Relaxed point defects in Y3Ni (Pnma)

Each is one defect in a periodic cell, named by the atoms that it adds and removes. Nearby atoms may have rearranged, and its site needn't be the most stable one. Unless it was free, the lattice is the bulk crystal's, which may come from another functional.

One interstitial H atom (HNi4Y12, net moment 1.7 μB), relaxed in r2SCAN with the lattice free:
17
Lattice="-0.0138 -0.0971 6.338 6.8956 -0.0042 -0.0148 -0.0072 9.8128 -0.1483" pbc="T T T"
Ni 2.619 2.274 0.355
Y 6.62 7.322 0.796
Y 4.557 4.144 0.998
Y 4.632 0.588 1.146
Y 1.134 4.18 1.949
Y 1.164 0.622 2.028
Y 3.163 7.301 2.128
Ni 6.077 2.431 2.761
Ni 0.777 7.244 3.386
Y 3.7 2.448 4.063
Y 5.665 5.516 4.223
Y 5.71 9.064 4.158
Y 2.232 9.074 5.033
Y 2.284 5.515 5.107
H 4.145 4.282 5.171
Y 0.281 2.338 5.355
Ni 4.214 7.435 5.902
